Relaxed structures from a DFT study of an ordered monolayer of the aminosilane C22H49NSi (O-H* + R-SiMe2(NMe2) → O-SiMe2R* + HNMe2, R = octadecyl) on α-quartz SiO2(0001) with 9.7 geminal silanols per nm²

They can include metastable forms, forms that only their symmetry keeps from distorting, and reference structures, such as a clean host or a free molecule. Many lattices were held, and may come from another functional. Learned potentials proposed many of the starting structures, and made any amorphous part.

A slab (40 C, 100 H, 48 O and 22 Si atoms), relaxed in rev-vdW-DF2 with the first 32 atoms held:
210
Lattice="-1.8398 9.5597 0 -9.1988 3.1866 0 0 0 54" pbc="T T F"
H -4.596 2.296 1.009
O -4.301 3.221 1
H -9.195 3.89 1.009
O -8.9 4.815 1
H -5.516 7.076 1.009
O -5.221 8.001 1
H -10.115 8.669 1.009
O -9.82 9.595 1
H -2.565 3.192 1.192
H -7.164 4.786 1.192
H -3.485 7.972 1.192
H -8.084 9.565 1.192
O -1.658 3.46 1.441
O -6.257 5.053 1.441
O -2.578 8.24 1.441
O -7.177 9.833 1.441
Si -0.493 2.562 2.098
Si -5.092 4.155 2.098
Si -1.413 7.341 2.098
Si -6.012 8.935 2.098
O -4.122 5.293 2.697
O -8.721 6.887 2.697
O -5.041 10.073 2.697
O -9.641 11.666 2.697
O -0.869 1.538 3.291
O -5.468 3.131 3.291
O -1.789 6.317 3.291
O -6.388 7.911 3.291
Si -2.135 0.739 3.89
Si -6.734 2.333 3.89
Si -3.054 5.519 3.89
Si -7.654 7.112 3.89
O -2.592 4.087 4.494
O -7.123 5.692 4.485
O -3.497 8.874 4.501
O -8.074 10.468 4.499
O -2.855 1.562 5.108
O -7.417 3.159 5.112
O -3.766 6.348 5.111
O -8.329 7.929 5.117
Si -2.92 3.067 5.721
Si -7.456 4.668 5.707
Si -3.803 7.852 5.732
Si -8.381 9.434 5.722
O -8.963 4.913 6.268
O -9.885 9.614 6.315
O -4.371 3.323 6.41
O -5.239 8.126 6.445
O -1.805 3.294 6.882
O -6.39 4.887 6.925
O -2.664 8.065 6.873
O -7.29 9.676 6.912
Si -9.649 5.801 7.445
Si -10.557 10.52 7.488
Si -5.086 4.186 7.604
Si -5.987 8.999 7.609
O -8.625 6.949 7.952
O -9.464 11.601 7.99
O -4.054 5.294 8.212
O -4.997 10.142 8.229
O -0.794 1.67 8.726
O -1.757 6.432 8.786
O -5.491 3.256 8.876
O -6.417 8.059 8.87
Si -7.707 7.153 9.293
Si -8.588 11.886 9.345
Si -1.994 0.77 9.355
Si -2.969 5.543 9.403
O -3.065 8.951 9.783
O -7.101 5.794 9.919
O -2.192 4.224 9.983
H -7.563 4.924 10.04
H -3.469 8.116 10.13
O -7.934 10.615 10.091
H -2.57 3.339 10.209
H -8.351 9.726 10.237
H -10.552 12.52 10.198
O -7.758 3.211 10.326
H -9.598 7.818 10.303
O -8.629 8.017 10.368
O -3.635 6.402 10.637
O -2.556 1.572 10.673
H -5.972 4.28 11.437
H -5.803 8.043 11.505
H -4.375 3.568 11.767
C -5.094 4.334 12.089
Si -4.395 6.058 12.122
H -0.743 3.312 12.173
H -6.757 6.792 12.31
C -5.783 7.305 12.323
H -3.465 8.584 12.324
H -0.193 0.085 12.371
Si -2.315 1.417 12.354
H -6.507 10.197 12.411
H -1.618 7.409 12.665
C -3.066 9.518 12.731
C -1.39 2.931 12.985
H -5.426 4.074 13.11
C -5.837 10.715 13.115
H -2.095 3.747 13.222
H -10.302 9.003 13.191
H -5.694 7.855 13.271
H -4.483 2.094 13.4
C -1.742 6.67 13.473
C -3.209 6.219 13.601
H -8.478 7.546 13.821
H -3.025 9.409 13.828
H -8.978 5.012 13.934
H -8.955 11.756 13.902
H -5.743 10.099 14.024
H -3.244 5.254 14.144
C -9.697 5.808 14.206
H -3.729 6.93 14.275
H -8.316 10.225 14.507
C -8.9 7.017 14.698
C -9.03 11.035 14.741
C -10.445 10.467 14.79
H -1.102 2.212 15.041
H -7.098 5.909 15.149
H -1.946 8.084 15.094
H -6.614 8.398 15.113
H -5.184 3.35 15.19
H -9.577 7.736 15.194
H -1.312 6.518 15.592
C -7.755 6.655 15.645
H -4.664 1.787 15.828
C -5.326 2.648 16.036
C -6.921 7.874 16.038
C -8.615 11.723 16.047
H -4.447 9.169 16.102
H -7.455 3.016 16.247
H -3.222 4.4 16.364
H -5.086 6.764 16.359
H -8.152 6.158 16.552
H -7.555 8.593 16.591
C -5.675 7.557 16.864
H -8.756 11.017 16.89
H -2.77 2.809 16.993
C -4.789 8.784 17.086
H -0.479 0.563 17.231
C -3.365 3.716 17.225
C -4.843 3.328 17.315
H -5.454 4.228 17.522
H -1.166 5.391 17.506
H -2.956 7.713 17.529
H -5.396 9.596 17.534
H -5.975 7.138 17.844
C -3.574 8.519 17.974
H -0.751 3.787 18.125
H -4.992 2.647 18.176
C -2.709 9.759 18.203
C -1.316 4.709 18.366
C -2.803 4.372 18.485
H -7.644 4.759 18.472
H -1.505 1.015 18.602
H -8.31 9.591 18.643
H -3.374 5.295 18.709
H -10.098 11.897 18.766
H -3.921 8.134 18.953
C -8.905 3.143 19.165
H -7.876 7.97 19.207
H -2.958 3.697 19.35
C -8.061 4.389 19.43
C -8.441 8.882 19.485
C -9.925 8.537 19.621
H -5.672 5.771 19.707
H -8.717 5.199 19.81
H -6.258 10.59 19.757
H -1.295 6.269 19.867
H -6.264 3.35 20.04
H -1.947 9.139 20.126
H -5.773 8.984 20.322
C -6.919 4.158 20.42
H -10.065 7.852 20.481
C -6.365 9.879 20.6
C -6.08 5.411 20.672
C -7.836 9.489 20.75
H -3.667 6.759 20.848
H -2.352 2.042 20.877
H -6.736 6.222 21.047
H -8.421 10.383 21.042
H -4.293 4.363 21.291
H -7.332 3.79 21.379
H -3.704 10.014 21.485
H -7.94 8.77 21.586
C -2.469 1.348 21.734
C -4.926 5.197 21.651
C -4.056 6.442 21.836
H -1.607 7.755 21.932
C -5.778 10.507 21.865
H -9.461 6.255 22.029
H -4.538 1.837 22.14
H -4.685 7.279 22.2
H -2.264 5.389 22.435
H -5.328 4.876 22.632
H -9.009 4.673 22.705
H -5.887 9.795 22.708
C -2.88 6.238 22.792
C -9.631 5.568 22.876
C -1.99 7.474 22.931
C -1.909 2.007 22.995
H -2.506 2.909 23.226
H -2.604 8.329 23.275
H -9.383 9.611 23.555
H -3.26 5.943 23.789
H -9.261 6.065 23.787
H -2.048 1.321 23.852
C -10.014 10.451 23.886
H -9.374 11.346 23.946
H -10.368 10.222 24.905

A slab (16 H, 48 O and 20 Si atoms), relaxed in rev-vdW-DF2 with the first 32 atoms held:
84
Lattice="-1.8398 9.5597 0 -9.1988 3.1866 0 0 0 54" pbc="T T F"
H -4.596 2.296 1.009
O -4.301 3.221 1
H -9.195 3.89 1.009
O -8.9 4.815 1
H -5.515 7.076 1.009
O -5.221 8.001 1
H -10.115 8.67 1.009
O -9.82 9.595 1
H -2.565 3.192 1.192
H -7.164 4.786 1.192
H -3.485 7.972 1.192
H -8.084 9.565 1.192
O -1.658 3.46 1.441
O -6.257 5.053 1.441
O -2.578 8.24 1.441
O -7.177 9.833 1.441
Si -0.493 2.562 2.098
Si -5.092 4.155 2.098
Si -1.413 7.341 2.098
Si -6.012 8.935 2.098
O -4.122 5.293 2.697
O -8.721 6.887 2.697
O -5.041 10.073 2.697
O -9.641 11.667 2.697
O -0.869 1.538 3.291
O -5.469 3.131 3.291
O -1.789 6.317 3.291
O -6.388 7.911 3.291
Si -2.135 0.739 3.89
Si -6.734 2.333 3.89
Si -3.054 5.519 3.89
Si -7.654 7.113 3.89
O -2.576 4.088 4.49
O -7.176 5.681 4.49
O -3.496 8.868 4.49
O -8.095 10.461 4.49
O -2.817 1.562 5.12
O -7.417 3.155 5.12
O -3.737 6.342 5.12
O -8.337 7.935 5.12
Si -2.854 3.068 5.729
Si -7.454 4.661 5.729
Si -3.774 7.847 5.729
Si -8.374 9.441 5.729
O -4.316 3.273 6.415
O -8.915 4.866 6.415
O -5.236 8.053 6.414
O -9.836 9.646 6.414
O -1.714 3.324 6.864
O -6.313 4.917 6.864
O -2.635 8.103 6.865
O -7.234 9.697 6.865
Si -5.009 4.228 7.54
Si -9.609 5.821 7.54
Si -5.929 9.008 7.539
Si -10.529 10.601 7.54
O -3.926 5.327 8.045
O -8.525 6.921 8.045
O -4.845 10.107 8.044
O -9.445 11.7 8.045
O -0.855 1.82 8.88
O -5.454 3.413 8.879
O -1.774 6.599 8.879
O -6.373 8.193 8.879
Si -2.112 0.903 9.368
Si -6.712 2.496 9.368
Si -3.032 5.683 9.368
Si -7.631 7.277 9.368
O -2.283 4.433 10.102
O -6.882 6.027 10.101
O -3.202 9.213 10.1
O -7.802 10.806 10.101
H -2.691 3.546 10.288
H -7.289 5.139 10.287
H -3.609 8.325 10.287
H -8.209 9.918 10.286
H -4.023 1.608 10.376
O -3.055 1.811 10.374
H -8.621 3.203 10.376
O -7.653 3.406 10.374
H -4.941 6.39 10.377
O -3.974 6.593 10.374
H -9.54 7.983 10.378
O -8.572 8.187 10.374

A slab (40 C, 100 H, 48 O and 22 Si atoms), relaxed in rev-vdW-DF2 with the first 32 atoms held:
210
Lattice="1.8398 -9.5597 0 8.2789 1.5933 0 0 0 54" pbc="T T F"
H 1.844 -8.857 1.009
O 2.138 -7.931 1
H 5.523 -5.67 1.009
O 5.818 -4.745 1
H 0.924 -4.077 1.009
O 1.219 -3.152 1
H 4.603 -0.89 1.009
O 4.898 0.035 1
H 3.874 -7.961 1.192
H 7.554 -4.774 1.192
H 2.955 -3.181 1.192
H 6.634 0.006 1.192
O 4.781 -7.693 1.441
O 8.461 -4.506 1.441
O 3.861 -2.913 1.441
O 7.541 0.274 1.441
Si 5.946 -8.591 2.098
Si 1.347 -6.998 2.098
Si 5.026 -3.811 2.098
Si 0.427 -2.218 2.098
O 6.917 -7.453 2.697
O 2.318 -5.86 2.697
O 5.997 -2.673 2.697
O 1.398 -1.08 2.697
O 9.25 -6.429 3.291
O 4.65 -4.835 3.291
O 8.33 -1.649 3.291
O 3.73 -0.056 3.291
Si 7.984 -7.227 3.89
Si 3.385 -5.634 3.89
Si 7.064 -2.447 3.89
Si 2.465 -0.854 3.89
O 3.893 -7.062 4.471
O 7.566 -3.871 4.49
O 2.956 -2.283 4.489
O 6.586 0.897 4.511
O 7.302 -6.409 5.113
O 2.675 -4.806 5.109
O 6.384 -1.617 5.128
O 1.787 -0.04 5.121
Si 3.573 -8.084 5.696
Si 7.259 -4.905 5.711
Si 2.658 -3.299 5.728
Si 6.331 -0.117 5.762
O 2.081 -7.864 6.291
O 5.766 -4.717 6.318
O 1.226 -3.004 6.441
O 4.886 0.079 6.513
O 4.677 -7.841 6.868
O 8.363 -4.675 6.889
O 3.797 -3.091 6.87
O 7.48 0.175 6.882
Si 1.411 -6.99 7.491
Si 5.103 -3.813 7.497
Si 5.977 -8.496 7.582
Si 0.505 -2.085 7.584
O 2.496 -5.894 8.004
O 6.204 -2.725 7.983
O 6.985 -7.333 8.095
O 1.517 -0.969 8.206
O 9.319 -6.336 8.758
O 4.722 -4.734 8.791
O 8.329 -1.396 8.857
O 3.626 0.342 8.974
Si 8.037 -7.154 9.343
Si 3.418 -5.567 9.314
Si 7.107 -2.371 9.294
Si 2.561 -0.813 9.462
O 3.499 -2.141 9.71
H 4.485 -7.508 9.915
O 7.93 -3.625 9.942
H 3.069 -3.004 9.983
O 6.782 1.046 9.986
H 7.546 -4.534 10.066
H 6.336 0.176 10.135
O 3.858 -6.83 10.232
H 1.542 -4.724 10.194
H 5.142 -1.807 10.215
O 2.517 -4.561 10.27
O 6.108 -1.585 10.347
O 7.295 -6.205 10.466
O 1.858 -0.385 10.865
H 0.821 -3.307 11.575
H 1.77 -7.728 11.728
H 9.417 -4.493 11.994
Si 7.573 -6.119 12.146
H 6.36 -4.001 12.055
H 7.787 -0.617 12.058
C 9.341 -5.541 12.329
C 0.525 -2.545 12.308
H 6.25 -8.167 12.437
H 3.69 -2.719 12.392
Si 1.742 -1.131 12.384
H 6.147 1.019 12.608
H 4.236 -1.059 12.746
C 6.431 -4.796 12.822
C 7.206 -7.807 12.854
C 3.418 -1.781 12.901
H 5.404 -5.185 12.954
H 3.849 -7.623 13.327
H 8.771 -1.447 13.295
H 1.396 -7.158 13.376
H 6.474 -2.188 13.453
H 1.927 -9.267 13.555
C 1.131 0 13.758
H 7.097 -7.764 13.948
H 3.372 -1.994 13.983
C 6.956 -4.162 14.128
H 8.055 -4.038 14.079
C 3.797 -8.336 14.172
H 4.839 -8.638 14.384
C 6.337 -2.789 14.371
H 5.248 -2.901 14.489
H 1.067 -0.701 14.62
H 6.807 -0.081 14.61
H 3.974 -5.702 14.746
H 6.763 -4.832 14.988
H 2.14 -7.447 15.247
C 3.224 -7.616 15.4
H 5.316 -0.535 15.432
C 6.42 -0.555 15.53
C 6.89 -2.01 15.562
H 8 -2.039 15.554
H 8.651 -7.35 15.745
C 3.888 -6.269 15.694
H 3.963 -3.573 15.965
H 4.926 -6.426 16.051
H 3.296 -8.279 16.286
H 2.084 -5.261 16.31
H 7.097 -7.809 16.459
H 6.581 -2.49 16.509
C 8.192 -7.823 16.635
C 3.112 -5.412 16.698
C 6.824 0.285 16.738
H 8.53 -5.042 16.929
C 3.752 -4.045 16.944
H 7.927 0.265 16.854
H 3.768 -1.281 16.971
H 1.91 -2.962 17.269
H 4.737 -4.177 17.433
H 6.953 -5.516 17.572
H 3 -5.955 17.656
H 6.414 -0.169 17.659
C 8.041 -5.54 17.787
C 2.891 -3.089 17.77
C 8.509 -6.992 17.875
H 5.394 -8.48 17.967
C 3.535 -1.716 17.963
H 9.602 -7.011 18.058
H 8.434 -2.785 18.192
H 1.699 -0.601 18.226
H 4.511 -1.836 18.477
C 2.667 -0.734 18.75
H 8.048 -7.471 18.76
H 2.671 -3.539 18.758
H 6.822 -3.231 18.762
H 5.202 -6.137 19.012
C 7.899 -3.293 19.016
C 3.321 0.632 18.954
C 8.323 -4.758 19.069
H 3.329 -7.813 19.237
H 9.406 -4.815 19.294
H 8.344 -0.584 19.425
H 4.297 0.499 19.464
H 2.418 -1.173 19.737
C 4.297 -7.956 19.759
H 7.814 -5.257 19.915
H 6.701 -0.982 19.933
C 4.952 -6.595 19.99
H 5.02 -3.826 20.071
C 7.764 -1.063 20.237
H 3.114 -5.489 20.256
C 8.149 -2.539 20.323
H 5.917 -6.736 20.516
H 10.038 -7.927 20.555
H 0.94 -4.218 20.597
H 4.048 -8.411 20.737
C 4.074 -5.633 20.791
C 4.721 -4.271 21.04
H 8.394 -8.277 21.088
H 7.587 -3.025 21.144
H 4.784 -1.493 21.078
H 2.881 -3.149 21.194
C 7.616 1.197 21.39
C 7.975 -0.282 21.533
H 1.472 -7.242 21.591
H 5.658 -4.411 21.614
H 3.812 -6.098 21.761
C 3.809 -3.292 21.781
H 0.751 -1.972 21.852
C 4.45 -1.928 22.04
H 6.33 -8.669 22.065
H 2.612 -0.803 22.118
H 8.166 -6.044 22.258
H 7.372 -0.734 22.343
C 9.25 -6.072 22.48
C 9.686 -7.528 22.649
H 5.367 -2.062 22.647
H 3.491 -3.739 22.743
C 3.516 -0.94 22.74
H 2.481 -9.152 22.921
C 4.157 0.421 23.005
H 5.293 -8.446 23.494
H 9.144 -7.98 23.502
H 9.212 -4.16 23.536
C 9.546 -5.197 23.696
H 3.164 -1.381 23.692
H 5.041 0.324 23.657
H 2.349 -6.764 23.909
H 9.041 -5.58 24.598

A slab (40 C, 104 H, 60 O and 27 Si atoms), relaxed in rev-vdW-DF2 with the first 40 atoms held:
231
Lattice="6.4392 -11.153 0 8.2789 1.5933 0 0 0 54" pbc="T T F"
H 6.443 -10.45 1.009
O 6.738 -9.525 1
H 10.122 -7.263 1.009
O 10.417 -6.338 1
H 5.523 -5.67 1.009
O 5.818 -4.745 1
H 9.203 -2.483 1.009
O 9.497 -1.558 1
H 4.603 -0.89 1.009
O 4.898 0.035 1
H 8.474 -9.554 1.192
H 12.153 -6.367 1.192
H 7.554 -4.774 1.192
H 2.955 -3.181 1.192
H 6.634 0.006 1.192
O 9.381 -9.286 1.441
O 4.781 -7.693 1.441
O 8.461 -4.506 1.441
O 3.861 -2.913 1.441
O 7.541 0.274 1.441
Si 10.546 -10.185 2.098
Si 5.946 -8.591 2.098
Si 9.626 -5.405 2.098
Si 5.026 -3.812 2.098
Si 8.706 -0.625 2.098
O 11.517 -9.046 2.697
O 6.917 -7.453 2.697
O 10.597 -4.266 2.697
O 5.997 -2.673 2.697
O 1.398 -1.08 2.697
O 5.57 -9.615 3.291
O 9.25 -6.429 3.291
O 4.65 -4.835 3.291
O 8.33 -1.649 3.291
O 3.73 -0.056 3.291
Si 12.584 -8.82 3.89
Si 7.984 -7.227 3.89
Si 3.385 -5.634 3.89
Si 7.064 -2.447 3.89
Si 2.465 -0.854 3.89
O 8.493 -8.657 4.466
O 12.127 -5.48 4.482
O 7.558 -3.867 4.51
O 2.946 -2.286 4.493
O 6.636 0.918 4.518
O 11.862 -7.996 5.106
O 7.308 -6.405 5.118
O 10.977 -3.231 5.12
O 6.36 -1.611 5.106
O 1.797 -0.027 5.124
Si 8.199 -9.665 5.707
Si 11.809 -6.491 5.718
Si 7.253 -4.902 5.733
Si 2.64 -3.318 5.716
Si 6.338 -0.115 5.745
O 6.714 -9.434 6.331
O 5.757 -4.7 6.341
O 10.367 -6.233 6.426
O 9.436 -1.538 6.352
O 4.889 0.143 6.441
O 9.315 -9.393 6.864
O 4.66 -7.849 6.864
O 8.345 -4.659 6.923
O 3.746 -3.093 6.892
O 7.471 0.095 6.899
Si 6.009 -8.503 7.465
Si 5.069 -3.8 7.511
Si 8.77 -0.64 7.538
Si 10.614 -10.066 7.57
Si 9.649 -5.354 7.604
O 7.016 -7.327 7.948
O 6.137 -2.692 8.022
O 1.603 -1.159 8.043
O 11.673 -8.964 8.132
O 10.674 -4.241 8.205
O 5.653 -9.375 8.795
O 4.672 -4.694 8.815
O 8.362 -1.541 8.834
O 9.22 -6.261 8.89
O 3.711 0.225 8.871
Si 7.931 -7.173 9.301
Si 7.064 -2.396 9.338
Si 2.514 -0.768 9.338
Si 12.741 -8.744 9.352
Si 3.407 -5.513 9.441
O 8.557 -8.551 9.852
O 7.095 1.074 9.864
O 3.372 -1.985 10.021
H 8.098 -9.385 10.11
O 7.631 -3.673 10.142
H 6.649 0.201 10.079
O 4.109 -6.799 10.181
H 7.239 -4.58 10.22
H 2.997 -2.893 10.17
H 12.035 -6.126 10.252
H 5.204 -1.558 10.302
O 6.18 -1.378 10.309
H 0.551 -0.234 10.297
H 6.054 -6.539 10.391
O 7.02 -6.327 10.402
O 1.515 -0.006 10.412
O 2.669 -4.543 10.541
O 12.014 -7.968 10.596
H 9.537 -7.076 11.938
H 4.931 0.394 12.025
H 4.875 -4.768 12.149
H 8.668 -1.522 12.111
Si 11.694 -8.3 12.232
Si 10.745 -2.883 12.234
H 6.326 -9.553 12.257
H 9.27 -8.792 12.278
H 8.962 -4.597 12.261
H 1.813 -2.041 12.277
H 6.637 0.747 12.417
C 9.896 -7.927 12.533
C 9.654 -1.406 12.594
C 5.597 1.052 12.607
H 10.532 -5.316 12.73
H 12.691 -6.139 12.754
C 9.893 -4.428 12.826
C 4.218 -4.325 12.926
H 4.517 -3.26 12.976
C 6.022 -9.121 13.231
C 12.81 -7.141 13.206
H 6.644 -8.215 13.349
H 1.668 0.275 13.296
H 6.377 -5.815 13.502
H 9.742 -7.681 13.594
H 9.481 -1.354 13.685
H 5.382 0.871 13.672
H 9.63 -4.326 13.893
H 12.425 -7.049 14.242
H 3.613 -0.918 14.157
C 7.876 -10.458 14.296
C 6.393 -10.106 14.347
H 14.064 -9.433 14.271
H 3.988 -6 14.312
C 4.523 -5.034 14.261
H 8.46 -9.523 14.368
C 6.022 -5.305 14.421
H 6.569 -4.343 14.453
H 8.145 -6.936 14.631
H 5.764 -2.02 14.907
H 4.147 -4.435 15.112
C 3.445 -0.509 15.174
H 3.951 0.476 15.188
H 6.142 -9.653 15.327
H 1.395 -1.226 15.32
C 1.948 -0.268 15.366
H 10.068 -8.214 15.595
H 5.828 -7.105 15.61
C 7.905 -6.486 15.612
C 6.411 -6.163 15.627
H 8.481 -5.542 15.651
H 7.996 -3.072 15.707
C 5.624 -1.575 15.913
H 6.096 -0.573 15.867
H 3.641 -2.408 16.204
C 4.127 -1.412 16.195
H 1.76 0.15 16.374
H 12.11 -9.386 16.473
C 9.893 -7.732 16.576
H 10.464 -6.782 16.55
H 6.138 -5.652 16.571
H 10.164 -4.212 16.594
H 7.822 -8.36 16.702
C 8.402 -7.416 16.719
C 7.843 -2.607 16.701
H 8.336 -1.616 16.653
H 5.863 -3.417 17.014
C 6.346 -2.422 16.957
H 3.988 -0.996 17.211
H 7.777 0.619 17.344
H 12.506 -7.952 17.428
C 11.957 -8.915 17.465
H 10.543 -2.758 17.527
H 12.243 -5.403 17.557
C 9.998 -3.721 17.574
H 9.91 -9.591 17.687
C 10.468 -8.634 17.666
H 8.213 -6.959 17.709
H 7.979 -4.433 17.845
C 8.507 -3.461 17.78
H 6.205 -1.963 17.954
H 1.617 -2.084 18.176
H 6.308 -10.661 18.253
C 7.63 1.109 18.326
C 12.576 -9.802 18.545
C 3.792 -6.493 18.528
H 4.363 -5.544 18.483
H 6.006 -8.186 18.551
H 5.604 0.38 18.576
H 10.311 -8.167 18.658
H 10.018 -5.543 18.736
C 10.584 -4.591 18.686
H 8.361 -2.977 18.764
H 3.782 -3.115 18.943
H 2.019 -0.596 19.038
C 1.503 -1.571 19.15
C 8.297 0.269 19.416
H 12.417 -9.336 19.538
C 5.827 -7.685 19.523
H 6.405 -6.741 19.487
H 7.772 -0.702 19.506
H 8.072 -9.364 19.554
H 5.956 -4.178 19.637
C 4.34 -7.364 19.659
H 12.043 -6.716 19.701
H 10.417 -4.091 19.661
H 4.196 -1.64 19.824
C 3.689 -2.62 19.93
C 2.209 -2.386 20.235
H 9.977 -1.768 20.353
H 8.176 0.773 20.395
C 7.856 -8.865 20.513
H 8.45 -7.936 20.541
H 6.398 -2.709 20.509
H 4.161 -6.859 20.628
C 5.896 -3.688 20.627
H 5.794 -9.512 20.674
C 6.365 -8.565 20.651
C 4.425 -3.455 20.978
H 3.917 -4.432 21.093
H 2.109 -1.868 21.208
H 8.22 -9.52 21.321
H 7.694 -4.695 21.359
H 6.173 -8.071 21.622
C 6.647 -4.527 21.659
H 6.174 -5.514 21.789
H 4.356 -2.957 21.964
H 6.656 -4.032 22.644

A slab (40 C, 104 H, 60 O and 27 Si atoms), relaxed in rev-vdW-DF2 with the first 40 atoms held:
231
Lattice="6.4392 -11.153 0 8.2789 1.5933 0 0 0 54" pbc="T T F"
H 6.443 -10.45 1.009
O 6.738 -9.525 1
H 10.122 -7.263 1.009
O 10.417 -6.338 1
H 5.523 -5.67 1.009
O 5.818 -4.745 1
H 9.203 -2.483 1.009
O 9.497 -1.558 1
H 4.603 -0.89 1.009
O 4.898 0.035 1
H 8.474 -9.554 1.192
H 12.153 -6.367 1.192
H 7.554 -4.774 1.192
H 2.955 -3.181 1.192
H 6.634 0.006 1.192
O 9.381 -9.286 1.441
O 4.781 -7.693 1.441
O 8.461 -4.506 1.441
O 3.861 -2.913 1.441
O 7.541 0.274 1.441
Si 10.546 -10.185 2.098
Si 5.946 -8.591 2.098
Si 9.626 -5.405 2.098
Si 5.026 -3.812 2.098
Si 8.706 -0.625 2.098
O 11.517 -9.046 2.697
O 6.917 -7.453 2.697
O 10.597 -4.266 2.697
O 5.997 -2.673 2.697
O 1.398 -1.08 2.697
O 5.57 -9.615 3.291
O 9.25 -6.429 3.291
O 4.65 -4.835 3.291
O 8.33 -1.649 3.291
O 3.73 -0.056 3.291
Si 12.584 -8.82 3.89
Si 7.984 -7.227 3.89
Si 3.385 -5.634 3.89
Si 7.064 -2.447 3.89
Si 2.465 -0.854 3.89
O 8.461 -8.662 4.48
O 12.099 -5.478 4.506
O 7.523 -3.895 4.455
O 2.955 -2.269 4.526
O 6.683 0.916 4.485
O 11.872 -8.005 5.11
O 7.301 -6.409 5.118
O 11.001 -3.195 5.128
O 6.411 -1.625 5.132
O 1.761 -0.042 5.109
Si 8.149 -9.689 5.705
Si 11.818 -6.507 5.738
Si 7.262 -4.898 5.708
Si 6.377 -0.108 5.714
Si 2.701 -3.291 5.771
O 6.666 -9.501 6.348
O 4.883 0.135 6.301
O 5.813 -4.705 6.419
O 10.365 -6.317 6.458
O 9.541 -1.473 6.506
O 8.421 -4.588 6.804
O 9.272 -9.451 6.86
O 4.684 -7.842 6.867
O 3.861 -3.05 6.902
O 7.473 0.105 6.904
Si 10.631 -10.104 7.456
Si 6 -8.552 7.494
Si 9.66 -5.319 7.543
Si 5.143 -3.787 7.586
Si 8.778 -0.551 7.619
O 7.11 -7.45 7.934
O 11.68 -8.972 7.956
O 10.757 -4.24 8.063
O 6.263 -2.768 8.174
O 1.521 -1.007 8.177
O 3.842 0.126 8.747
O 5.584 -9.375 8.839
O 9.101 -6.034 8.895
O 4.672 -4.646 8.885
O 8.328 -1.406 8.941
Si 12.563 -8.66 9.305
Si 7.975 -7.15 9.29
Si 3.386 -5.508 9.379
Si 2.581 -0.691 9.374
Si 7.061 -2.267 9.509
O 8.955 -8.358 9.809
H 8.604 -9.262 10.035
O 3.303 -1.981 10.074
O 6.719 1.206 10.073
H 10.638 -7.909 10.192
O 4.052 -6.767 10.16
H 11.944 -6.099 10.244
H 2.895 -2.881 10.23
H 6.276 0.328 10.202
O 11.611 -7.701 10.267
H 5.975 -6.708 10.286
H 5.054 -1.596 10.312
H 9.786 -3.071 10.352
O 10.762 -2.929 10.368
O 6.014 -1.346 10.396
O 6.946 -6.69 10.465
O 7.733 -3.385 10.495
O 1.875 0.291 10.471
H 6.642 -8.88 11.707
H 5.432 -5.106 11.659
H 8.759 -6.055 11.893
H 13.998 -8.758 12.003
Si 7.532 -3.864 12.125
Si 8.139 -10.726 12.156
H 9.272 -0.323 12.169
H 9.861 -4.702 12.306
C 6.56 -9.75 12.386
H 9.585 -8.708 12.404
H 10.566 -10.2 12.5
C 8.861 -5.134 12.481
C 5.775 -4.441 12.465
H 5.102 -3.56 12.454
H 2.684 -1.788 12.722
C 9.603 -9.743 12.783
C 1.685 -1.327 12.792
H 7.301 -1.511 12.982
H 4.159 -6.572 13.147
C 7.858 -2.417 13.272
H 8.928 -2.169 13.341
H 8.814 -5.41 13.548
H 6.854 1.006 13.518
C 6.262 -9.239 13.805
H 5.365 -8.596 13.76
C 5.654 -5.178 13.814
H 1.343 -1.405 13.834
H 9.571 -9.692 13.883
H 6.446 -5.948 13.891
H 3.485 -5.135 13.92
C 4.305 -5.877 13.997
H 7.087 -8.586 14.152
H 5.251 -0.855 14.228
H 7.525 -2.704 14.286
H 12.213 -9.047 14.377
H 11.262 -6.609 14.4
C 13.125 -9.664 14.5
H 5.827 -4.475 14.654
C 6.017 -10.339 14.845
H 6.934 -10.944 14.983
H 3.654 -2.757 14.954
C 5.171 -0.412 15.241
H 4.308 0.278 15.199
C 4.184 -6.658 15.31
C 11.249 -5.994 15.322
H 10.326 -5.386 15.259
H 9.968 -8.389 15.488
H 5.102 -7.256 15.464
C 6.427 0.402 15.544
H 7.306 -0.271 15.604
H 10.236 -2.929 15.701
H 5.828 -9.869 15.828
H 2.747 -1.493 15.795
C 3.554 -2.24 15.93
H 4.136 -5.959 16.166
H 5.692 -2.236 16.299
C 4.857 -1.509 16.254
H 9.015 -7.23 16.415
H 8.661 -10.305 16.487
C 9.936 -7.845 16.451
C 11.154 -6.925 16.53
H 8.527 -4.702 16.499
H 9.297 -1.668 16.51
H 6.329 0.865 16.546
H 12.073 -7.54 16.593
C 10.117 -2.398 16.665
C 3.129 -3.242 16.999
H 3.946 -3.973 17.162
H 4.786 -1.062 17.265
C 8.595 -9.755 17.447
H 7.69 -9.121 17.366
H 6.946 -6.567 17.396
H 7.588 -3.479 17.369
H 0.792 -1.012 17.428
H 11.12 -6.335 17.466
C 8.441 -4.179 17.472
H 10.736 -9.479 17.628
C 9.82 -8.856 17.592
C 9.722 -3.393 17.754
H 10.555 -4.108 17.907
H 3.005 -2.713 17.963
H 14.55 -9.339 18.246
H 6.002 -5.366 18.287
H 7.525 -1.202 18.267
H 5.456 -8.444 18.386
C 6.884 -6.032 18.365
C 0.7 -0.455 18.38
C 8.396 -10.761 18.583
H 9.776 -8.322 18.56
C 8.145 -5.195 18.575
H 9.014 -5.875 18.676
H 9.61 -2.856 18.715
H 2.845 -0.266 18.66
H 5.863 -2.928 19.004
H 6.555 0.041 19.06
C 7.399 -0.658 19.223
H 4.527 -7.257 19.31
H 12.294 -8.738 19.411
C 5.425 -7.905 19.354
H 8.331 -10.22 19.548
C 6.674 -7.039 19.496
H 8.067 -4.663 19.543
C 8.665 0.152 19.506
H 7.564 -7.695 19.562
H 4.19 -4.687 19.652
H 1.243 -2.128 19.651
H 4.906 -1.697 19.834
C 5.733 -2.421 19.98
C 7.012 -1.653 20.318
C 12.295 -8.184 20.364
H 11.384 -7.562 20.383
H 6.166 -9.561 20.524
C 5.27 -8.914 20.493
H 6.631 -6.495 20.46
H 3.219 -3.478 20.494
H 7.842 -2.368 20.479
H 8.549 0.702 20.461
C 4.039 -4.207 20.637
C 5.313 -3.454 21.026
H 12.218 -8.919 21.18
H 6.136 -4.179 21.178
H 10.982 -4.197 21.337
H 6.88 -1.116 21.277
H 5.252 -8.373 21.457
C 3.615 -5.261 21.658
H 4.406 -6.015 21.801
H 5.162 -2.954 22.002
H 3.41 -4.805 22.64
